Relaxed structures from a DFT study of Mg on W's site at the 1/2⟨111⟩ screw dislocation in W (Im-3m)

They can include metastable forms and reference structures, such as a clean host or a free molecule. Learned potentials proposed many of the starting structures, and made any amorphous part.

The defect in the dipole's cell (MgW692), relaxed in PBEsol with the first 510 atoms held:
693
Lattice="27.0911 -24.573 1.3645 27.0911 24.573 -1.3645 0 0 8.1959" pbc="T T T"
W 27.739 21.22 -1.048
W 14.846 12.286 -0.56
W 38.057 12.286 -0.622
W 18.725 10.058 -0.394
W 34.188 10.056 -0.444
W 18.725 14.513 -0.394
W 34.188 14.516 -0.444
W 18.73 5.598 -0.292
W 22.596 7.825 -0.271
W 30.321 7.82 -0.297
W 26.46 10.053 -0.285
W 22.595 12.285 -0.315
W 30.324 12.285 -0.341
W 26.46 14.517 -0.285
W 22.596 16.746 -0.27
W 30.321 16.75 -0.297
W 30.312 3.35 -0.165
W 26.457 5.587 -0.202
W 26.457 18.983 -0.201
W 30.312 21.222 -0.164
W 18.73 1.13 -0.056
W 9.648 3.382 -0.082
W 22.593 3.359 -0.137
W 26.447 1.117 -0.048
W 26.448 23.455 -0.047
W 9.663 7.834 0.073
W 18.719 -3.354 0.215
W 14.889 -1.138 0.218
W 13.558 5.616 0.33
W 13.552 10.061 0.293
W 4.501 -1.111 0.377
W 36.767 14.515 0.355
W 14.84 -5.6 0.491
W 8.349 1.134 0.536
W 17.436 7.83 0.506
W 32.897 7.823 0.546
W 17.432 12.285 0.46
W 32.9 12.285 0.502
W 32.897 16.749 0.546
W 38.052 -10.062 0.614
W 4.494 3.365 0.618
W 21.306 10.056 0.584
W 29.036 10.053 0.603
W 25.172 12.285 0.616
W 21.306 14.514 0.584
W 29.035 14.518 0.603
W 13.577 1.143 0.677
W 17.444 3.369 0.681
W 21.307 5.595 0.679
W 29.031 5.586 0.688
W 25.172 7.822 0.658
W 25.172 16.748 0.659
W 29.031 18.985 0.689
W 10.966 -7.831 0.756
W 10.956 -3.378 0.835
W 25.167 3.355 0.781
W 25.166 21.217 0.783
W 21.302 1.125 0.865
W 29.02 1.113 0.852
W 8.365 5.604 0.854
W 7.092 -5.594 1.009
W 29.011 -3.359 1.044
W 17.446 -1.116 1.026
W 25.157 -1.118 0.955
W 25.147 -18.984 1.107
W 25.147 -5.588 1.108
W 21.292 -3.351 1.072
W 12.257 3.415 1.137
W 12.257 7.837 1.137
W 32.874 -18.973 1.198
W 29.008 -16.746 1.177
W 25.144 -14.517 1.191
W 21.28 -12.286 1.248
W 29.009 -12.286 1.222
W 25.144 -10.054 1.192
W 21.283 -7.821 1.204
W 29.009 -7.825 1.177
W 32.874 -5.599 1.199
W 7.067 -1.116 1.246
W 32.879 -14.514 1.3
W 32.879 -10.059 1.301
W 17.422 -5.593 1.263
W 16.141 10.059 1.327
W 35.477 12.286 1.317
W 16.141 14.512 1.328
W 17.416 -10.056 1.35
W 13.556 -3.378 1.437
W 3.211 1.126 1.408
W 16.149 5.603 1.419
W 35.476 16.746 1.351
W 13.547 -12.287 1.528
W 36.758 -12.287 1.467
W 13.547 -7.831 1.515
W 20.017 7.828 1.501
W 23.884 10.054 1.53
W 31.611 10.053 1.461
W 20.015 12.285 1.454
W 27.748 12.285 1.518
W 23.884 14.516 1.531
W 31.611 14.518 1.461
W 10.935 1.141 1.594
W 7.069 3.37 1.591
W 23.882 5.591 1.617
W 31.605 5.588 1.551
W 27.747 7.82 1.56
W 27.747 16.75 1.561
W 23.882 18.98 1.618
W 31.605 18.983 1.552
W 40.643 -10.062 1.658
W 16.163 1.133 1.737
W 20.019 3.365 1.655
W 27.739 3.351 1.683
W 27.739 21.22 1.684
W 9.673 -5.6 1.781
W 23.876 1.121 1.778
W 27.728 -23.452 1.859
W 20.012 -1.111 1.896
W 27.729 -1.121 1.861
W 10.956 5.617 1.943
W 27.721 -18.98 2.021
W 27.722 -5.591 2.021
W 23.865 -3.352 1.955
W 31.585 -3.365 1.984
W 23.857 -16.751 2.078
W 31.587 -16.744 2.137
W 27.72 -14.516 2.108
W 23.856 -12.286 2.12
W 27.72 -10.055 2.108
W 23.857 -7.821 2.079
W 31.587 -7.828 2.138
W 19.999 -5.588 2.088
W 5.793 -3.355 2.058
W 16.145 -3.365 2.138
W 9.624 -1.138 2.056
W 38.057 12.286 2.11
W 31.589 -12.286 2.185
W 19.993 -10.054 2.177
W 1.929 -1.114 2.218
W 14.85 7.834 2.201
W 14.846 12.286 2.172
W 35.463 -14.513 2.311
W 16.127 -12.286 2.321
W 35.463 -10.06 2.311
W 16.128 -7.826 2.288
W 5.783 1.13 2.329
W 18.725 10.058 2.338
W 34.188 10.056 2.288
W 18.725 14.513 2.338
W 34.188 14.516 2.288
W 14.865 3.382 2.354
W 18.73 5.598 2.44
W 30.321 7.82 2.435
W 26.46 10.053 2.447
W 22.595 12.285 2.417
W 30.324 12.285 2.391
W 26.46 14.517 2.447
W 30.321 16.75 2.435
W 39.348 -12.287 2.501
W 12.256 -10.059 2.502
W 12.257 -5.603 2.502
W 12.258 -1.144 2.499
W 26.457 5.587 2.53
W 22.596 7.825 2.461
W 22.596 16.746 2.462
W 26.457 18.983 2.531
W 9.648 3.382 2.65
W 22.593 3.359 2.595
W 30.312 3.35 2.567
W 30.312 21.222 2.568
W 18.73 1.13 2.676
W 26.447 1.117 2.684
W 26.448 23.455 2.685
W 22.584 -1.114 2.787
W 30.302 -1.126 2.774
W 9.663 7.834 2.805
W 26.437 -21.217 2.856
W 8.368 -3.366 2.867
W 18.719 -3.354 2.947
W 26.438 -3.355 2.857
W 30.297 -18.976 2.959
W 26.432 -16.749 2.979
W 22.568 -14.518 3.035
W 26.432 -12.285 3.023
W 22.568 -10.053 3.035
W 26.432 -7.823 2.98
W 22.573 -5.587 2.95
W 30.297 -5.596 2.959
W 14.889 -1.138 2.95
W 13.552 10.061 3.025
W 34.168 -16.743 3.132
W 30.298 -14.515 3.054
W 18.704 -12.286 3.137
W 30.298 -10.057 3.055
W 18.707 -7.823 3.093
W 34.168 -7.831 3.133
W 4.501 -1.111 3.109
W 13.558 5.616 3.062
W 36.767 14.515 3.087
W 34.172 -12.286 3.178
W 14.84 -5.6 3.223
W 17.436 7.83 3.238
W 17.432 12.285 3.192
W 32.9 12.285 3.234
W 38.052 -14.512 3.345
W 14.837 -10.058 3.283
W 38.052 -10.062 3.346
W 8.349 1.134 3.268
W 32.897 7.823 3.278
W 21.306 10.056 3.316
W 29.036 10.053 3.335
W 25.172 12.285 3.348
W 21.306 14.514 3.316
W 29.035 14.518 3.335
W 32.897 16.749 3.278
W 13.577 1.143 3.409
W 4.494 3.365 3.35
W 17.444 3.369 3.413
W 21.307 5.595 3.411
W 29.031 5.586 3.42
W 25.172 7.822 3.39
W 25.172 16.748 3.391
W 29.031 18.985 3.421
W 10.966 -7.831 3.488
W 25.167 3.355 3.513
W 25.166 21.217 3.515
W 10.956 -3.378 3.567
W 21.302 1.125 3.597
W 29.02 1.113 3.584
W 8.365 5.604 3.586
W 7.092 -5.594 3.741
W 25.157 -1.118 3.687
W 29.011 -21.213 3.774
W 25.147 -18.984 3.839
W 25.147 -5.588 3.84
W 21.292 -3.351 3.804
W 29.011 -3.359 3.776
W 17.446 -1.116 3.758
W 32.874 -18.973 3.93
W 29.008 -16.746 3.909
W 25.144 -14.517 3.923
W 25.144 -10.054 3.924
W 21.283 -7.821 3.936
W 29.009 -7.825 3.909
W 32.874 -5.599 3.931
W 12.257 3.415 3.869
W 12.257 7.837 3.869
W 32.879 -14.514 4.032
W 21.28 -12.286 3.98
W 29.009 -12.286 3.954
W 32.879 -10.059 4.033
W 17.422 -5.593 3.995
W 7.067 -1.116 3.978
W 35.477 12.286 4.049
W 17.416 -10.056 4.082
W 3.211 1.126 4.14
W 16.141 10.059 4.059
W 16.141 14.512 4.06
W 35.476 16.746 4.083
W 36.758 -12.287 4.199
W 13.547 -7.831 4.247
W 13.556 -3.378 4.169
W 16.149 5.603 4.151
W 20.017 7.828 4.233
W 31.611 10.053 4.193
W 20.015 12.285 4.186
W 31.611 14.518 4.193
W 13.547 -12.287 4.26
W 10.935 1.141 4.326
W 7.069 3.37 4.323
W 23.882 5.591 4.349
W 31.605 5.588 4.283
W 27.747 7.82 4.292
W 23.884 10.054 4.262
W 27.748 12.285 4.25
W 23.884 14.516 4.263
W 27.747 16.75 4.293
W 31.605 18.983 4.283
W 40.643 -10.062 4.39
W 20.019 3.365 4.387
W 27.739 3.351 4.415
W 23.882 18.98 4.35
W 27.739 21.22 4.416
W 9.673 -5.6 4.513
W 16.163 1.133 4.469
W 23.876 1.121 4.51
W 27.728 -23.452 4.591
W 20.012 -1.111 4.628
W 27.729 -1.121 4.593
W 23.865 -3.352 4.687
W 31.585 -3.365 4.716
W 10.956 5.617 4.675
W 27.721 -18.98 4.753
W 23.857 -16.751 4.81
W 27.72 -14.516 4.84
W 27.72 -10.055 4.84
W 23.857 -7.821 4.811
W 19.999 -5.588 4.82
W 27.722 -5.591 4.753
W 5.793 -3.355 4.79
W 9.624 -1.138 4.788
W 38.057 12.286 4.842
W 31.587 -16.744 4.869
W 23.856 -12.286 4.852
W 31.589 -12.286 4.917
W 19.993 -10.054 4.909
W 31.587 -7.828 4.87
W 16.145 -3.365 4.87
W 14.85 7.834 4.933
W 14.846 12.286 4.904
W 35.463 -14.513 5.043
W 35.463 -10.06 5.043
W 16.128 -7.827 5.02
W 1.929 -1.114 4.95
W 34.188 10.056 5.02
W 34.188 14.516 5.02
W 16.127 -12.286 5.053
W 5.783 1.13 5.061
W 14.865 3.382 5.086
W 18.725 10.058 5.07
W 22.595 12.285 5.149
W 30.324 12.285 5.123
W 18.725 14.513 5.07
W 39.348 -12.287 5.233
W 12.256 -10.059 5.234
W 12.257 -5.603 5.234
W 12.258 -1.144 5.231
W 18.73 5.598 5.172
W 22.596 7.825 5.193
W 30.321 7.82 5.167
W 26.46 10.053 5.179
W 26.46 14.517 5.179
W 22.596 16.746 5.194
W 30.321 16.75 5.167
W 22.593 3.359 5.327
W 30.312 3.35 5.299
W 26.457 5.587 5.262
W 26.457 18.983 5.263
W 30.312 21.222 5.3
W 18.73 1.13 5.408
W 26.447 1.117 5.416
W 9.648 3.382 5.382
W 26.448 23.455 5.417
W 22.584 -1.114 5.519
W 30.302 -1.126 5.506
W 9.663 7.834 5.537
W 26.437 -21.217 5.588
W 8.368 -3.366 5.599
W 26.438 -3.355 5.589
W 30.297 -18.976 5.691
W 26.432 -16.749 5.711
W 26.432 -7.823 5.712
W 22.573 -5.587 5.682
W 30.297 -5.596 5.691
W 18.719 -3.354 5.679
W 14.889 -1.138 5.682
W 22.568 -14.518 5.767
W 30.298 -14.515 5.786
W 26.432 -12.285 5.755
W 22.568 -10.053 5.767
W 30.298 -10.057 5.786
W 18.707 -7.823 5.825
W 4.501 -1.111 5.841
W 13.558 5.616 5.794
W 13.552 10.061 5.757
W 36.767 14.515 5.819
W 34.168 -16.743 5.864
W 18.704 -12.286 5.869
W 34.172 -12.286 5.91
W 34.168 -7.831 5.865
W 17.432 12.285 5.924
W 14.837 -10.058 6.015
W 14.84 -5.6 5.955
W 8.349 1.134 6
W 17.436 7.83 5.97
W 32.897 7.823 6.01
W 21.306 10.056 6.048
W 32.9 12.285 5.966
W 21.306 14.514 6.048
W 32.897 16.749 6.01
W 38.052 -14.512 6.077
W 38.052 -10.062 6.078
W 13.577 1.143 6.141
W 4.494 3.365 6.082
W 17.444 3.369 6.145
W 21.307 5.595 6.143
W 25.172 7.822 6.122
W 29.036 10.053 6.067
W 25.172 12.285 6.08
W 29.035 14.518 6.067
W 25.172 16.748 6.123
W 10.966 -7.831 6.22
W 25.167 3.355 6.245
W 29.031 5.586 6.152
W 29.031 18.985 6.153
W 25.166 21.217 6.247
W 10.956 -3.378 6.299
W 21.302 1.125 6.329
W 29.02 1.113 6.316
W 8.365 5.604 6.318
W 25.157 -1.118 6.419
W 29.011 -21.213 6.506
W 7.092 -5.594 6.473
W 21.292 -3.351 6.536
W 29.011 -3.359 6.508
W 17.446 -1.116 6.49
W 25.147 -18.984 6.571
W 29.008 -16.746 6.641
W 29.009 -7.825 6.641
W 25.147 -5.588 6.572
W 12.257 3.415 6.601
W 12.257 7.837 6.601
W 32.874 -18.973 6.662
W 25.144 -14.517 6.655
W 21.28 -12.286 6.712
W 29.009 -12.286 6.686
W 25.144 -10.054 6.655
W 21.283 -7.821 6.668
W 17.422 -5.593 6.727
W 32.874 -5.599 6.663
W 7.067 -1.116 6.71
W 32.879 -14.514 6.764
W 17.416 -10.056 6.814
W 32.879 -10.059 6.765
W 16.141 10.059 6.791
W 35.477 12.286 6.781
W 16.141 14.512 6.792
W 35.476 16.746 6.815
W 36.758 -12.287 6.931
W 13.556 -3.378 6.901
W 3.211 1.126 6.872
W 16.149 5.603 6.883
W 31.611 10.053 6.925
W 20.015 12.285 6.918
W 31.611 14.518 6.926
W 13.547 -12.287 6.992
W 13.547 -7.831 6.979
W 31.605 5.588 7.015
W 20.017 7.828 6.965
W 27.747 7.82 7.024
W 23.884 10.054 6.994
W 27.748 12.285 6.982
W 23.884 14.516 6.995
W 27.747 16.75 7.025
W 31.605 18.983 7.016
W 40.643 -10.062 7.122
W 10.935 1.141 7.058
W 7.069 3.37 7.055
W 20.019 3.365 7.119
W 27.739 3.351 7.147
W 23.882 5.591 7.081
W 23.882 18.98 7.082
W 9.673 -5.6 7.245
W 16.163 1.133 7.201
W 23.876 1.121 7.242
W 27.728 -23.452 7.323
W 27.729 -1.121 7.325
W 23.865 -3.352 7.419
W 31.585 -3.365 7.448
W 20.012 -1.111 7.36
W 10.956 5.617 7.407
W 27.721 -18.98 7.485
W 23.857 -16.751 7.542
W 23.857 -7.821 7.543
W 27.722 -5.591 7.485
W 5.793 -3.355 7.522
W 9.624 -1.138 7.52
W 31.587 -16.744 7.601
W 27.72 -14.516 7.572
W 23.856 -12.286 7.584
W 31.589 -12.286 7.649
W 19.993 -10.054 7.641
W 27.72 -10.055 7.572
W 31.587 -7.828 7.602
W 19.999 -5.588 7.552
W 16.145 -3.365 7.602
W 1.929 -1.114 7.682
W 14.85 7.834 7.665
W 35.463 -14.513 7.775
W 16.127 -12.286 7.785
W 35.463 -10.06 7.775
W 16.128 -7.827 7.752
W 5.783 1.13 7.793
W 14.865 3.382 7.819
W 39.348 -12.287 7.966
W 12.256 -10.059 7.966
W 12.257 -5.603 7.966
W 12.258 -1.144 7.963
W 30.302 -1.126 8.238
W 26.437 -21.217 8.32
W 8.368 -3.366 8.331
W 26.438 -3.355 8.321
W 22.584 -1.114 8.251
W 30.297 -18.976 8.423
W 26.432 -16.749 8.443
W 26.432 -7.823 8.444
W 22.573 -5.587 8.414
W 30.297 -5.596 8.423
W 22.568 -14.518 8.499
W 30.298 -14.515 8.518
W 26.432 -12.285 8.487
W 22.568 -10.053 8.499
W 30.298 -10.057 8.519
W 34.168 -16.743 8.596
W 18.704 -12.286 8.601
W 34.172 -12.286 8.642
W 18.707 -7.823 8.557
W 34.168 -7.831 8.597
W 14.837 -10.058 8.748
W 38.052 -14.512 8.809
W 29.011 -21.213 9.238
W 44.516 5.6 -0.092
W 40.627 3.39 0.11
W 34.16 -3.371 0.227
W 38.015 -1.15 0.235
W 40.638 7.829 0.158
W 47.109 -3.365 0.281
W 43.229 -1.093 0.325
W 50.968 -1.123 0.409
W 36.766 5.597 0.426
W 36.767 10.057 0.359
W 47.106 1.11 0.525
W 38.045 -5.619 0.572
W 36.712 1.133 0.7
W 32.885 3.353 0.695
W 47.091 5.592 0.726
W 21.308 18.976 0.676
W 41.941 -7.833 0.83
W 43.226 3.357 0.769
W 43.219 7.826 0.931
W 41.957 -3.379 0.973
W 32.873 -1.132 0.965
W 45.821 -5.6 1.066
W 39.347 10.059 1.142
W 21.283 -16.75 1.205
W 49.683 -3.36 1.226
W 39.332 1.148 1.186
W 39.347 5.605 1.151
W 36.738 -3.384 1.283
W 45.821 -1.136 1.299
W 17.415 -14.516 1.353
W 36.754 -7.835 1.436
W 49.677 1.113 1.419
W 35.476 7.826 1.356
W 35.457 3.363 1.51
W 20.017 16.744 1.5
W 41.968 1.16 1.632
W 45.812 3.362 1.587
W 40.646 -5.615 1.685
W 31.593 1.111 1.746
W 44.526 -7.831 1.866
W 35.437 -1.135 1.907
W 41.931 5.604 1.876
W 41.928 10.056 1.923
W 23.867 -21.221 1.954
W 44.529 -3.362 2.027
W 40.66 -1.142 1.995
W 38.057 7.829 2.134
W 19.992 -14.519 2.179
W 35.455 -5.604 2.218
W 48.393 -1.126 2.223
W 38.041 3.376 2.225
W 52.247 1.117 2.32
W 44.541 1.116 2.384
W 48.384 3.349 2.435
W 34.183 5.591 2.382
W 39.348 -7.839 2.499
W 39.347 -3.414 2.491
W 34.156 1.114 2.617
W 44.509 5.59 2.635
W 43.24 -5.604 2.775
W 40.635 3.388 2.833
W 40.636 7.829 2.89
W 22.573 -18.986 2.951
W 34.16 -3.371 2.959
W 47.108 -3.367 3.014
W 38.026 -1.144 2.961
W 18.707 -16.747 3.097
W 43.258 -1.149 3.074
W 50.967 -1.123 3.142
W 36.767 10.057 3.09
W 36.765 5.599 3.159
W 38.044 -5.618 3.304
W 47.098 1.11 3.257
W 36.717 1.136 3.432
W 32.884 3.354 3.428
W 21.307 18.975 3.408
W 43.238 3.369 3.514
W 47.089 5.592 3.459
W 41.941 -7.834 3.562
W 41.951 -3.387 3.698
W 32.874 -1.131 3.698
W 43.219 7.826 3.665
W 45.821 -5.6 3.796
W 21.284 -16.75 3.937
W 39.341 1.136 3.925
W 39.351 5.594 3.891
W 39.348 10.059 3.874
W 36.737 -3.385 4.013
W 49.683 -3.36 3.957
W 45.825 -1.133 4.024
W 17.415 -14.514 4.084
W 49.678 1.113 4.15
W 35.476 7.825 4.088
W 36.754 -7.834 4.168
W 35.46 3.362 4.244
W 20.017 16.743 4.231
W 41.993 1.117 4.263
W 45.818 3.352 4.308
W 40.647 -5.618 4.419
W 31.592 1.111 4.477
W 44.527 -7.831 4.598
W 35.439 -1.134 4.636
W 41.926 5.602 4.602
W 23.866 -21.22 4.686
W 40.668 -1.154 4.733
W 41.928 10.057 4.655
W 44.536 -3.371 4.766
W 19.993 -14.518 4.911
W 38.058 7.829 4.864
W 35.454 -5.604 4.95
W 48.392 -1.127 4.956
W 38.051 3.378 4.95
W 44.524 1.112 5.13
W 52.247 1.117 5.052
W 34.184 5.591 5.114
W 39.348 -7.838 5.231
W 39.342 -3.417 5.222
W 48.385 3.351 5.168
W 34.156 1.115 5.349
W 44.513 5.596 5.369
W 43.239 -5.602 5.508
W 40.67 3.335 5.583
W 40.638 7.829 5.624
W 22.573 -18.986 5.682
W 34.16 -3.371 5.69
W 47.109 -3.365 5.746
W 38.017 -1.151 5.687
W 18.707 -16.747 5.827
W 43.256 -1.157 5.798
W 36.767 10.056 5.823
W 50.966 -1.122 5.874
W 36.766 5.598 5.89
W 38.046 -5.618 6.037
W 47.11 1.111 5.984
W 21.307 18.976 6.14
W 36.716 1.134 6.163
W 32.884 3.353 6.16
W 43.271 3.392 6.227
W 47.091 5.591 6.189
W 41.941 -7.834 6.294
W 41.953 -3.387 6.435
W 32.874 -1.132 6.429
W 43.218 7.825 6.394
W 45.82 -5.599 6.529
W 39.35 5.604 6.611
W 39.348 10.058 6.606
W 21.284 -16.749 6.669
W 36.736 -3.384 6.746
W 49.683 -3.36 6.69
W 39.319 1.121 6.657
W 17.416 -14.515 6.818
W 45.819 -1.131 6.76
W 35.477 7.825 6.82
W 36.754 -7.835 6.9
W 49.674 1.113 6.883
Mg 42.004 1.151 7.045
W 35.461 3.363 6.973
W 45.826 3.363 7.046
W 20.017 16.744 6.963
W 40.648 -5.614 7.151
W 31.592 1.111 7.209
W 44.526 -7.83 7.33
W 41.93 5.598 7.337
W 23.866 -21.221 7.418
W 35.438 -1.136 7.369
W 41.928 10.057 7.387
W 44.536 -3.368 7.503
W 40.636 -1.154 7.46
W 19.993 -14.517 7.644
W 38.058 7.828 7.597
W 35.455 -5.603 7.682
W 48.391 -1.126 7.689
W 38.041 3.377 7.685
W 52.248 1.117 7.783
W 34.183 5.591 7.845
W 44.577 1.133 7.866
W 48.384 3.351 7.901
W 39.347 -7.839 7.962
W 39.344 -3.415 7.955
W 34.158 1.115 8.08
W 43.24 -5.602 8.24
W 22.574 -18.985 8.414
W 18.706 -16.75 8.559
